Relaxed structures: Sr3Bi2O4Te2

In Sr3Bi2O4Te2, every Bi atom was replaced by As, In or Sb. Each began in the structure of Sr3Bi2O4Te2, and the atoms and the lattice relaxed within its symmetry.

Sr3Bi2O4Te2 (R-3m), relaxed in rVV10:
{"group": "R-3m", "cell": {"a": 3.879, "c": 56.795}, "sites": [["Bi", "6c", 0, 0, 0.4354], ["O", "6c", 0, 0, 0.0749], ["O", "6c", 0, 0, 0.3587], ["Sr", "3a", 0, 0, 0], ["Sr", "6c", 0, 0, 0.2825], ["Te", "6c", 0, 0, 0.1961]]}

Sr3In2O4Te2 (R-3m), held on the lattice of Sr3Bi2O4Te2, relaxed in rVV10:
{"group": "R-3m", "cell": {"a": 3.879, "c": 56.778}, "sites": [["In", "6c", 0, 0, 0.4351], ["O", "6c", 0, 0, 0.0759], ["O", "6c", 0, 0, 0.3592], ["Sr", "3a", 0, 0, 0], ["Sr", "6c", 0, 0, 0.2816], ["Te", "6c", 0, 0, 0.1998]]}
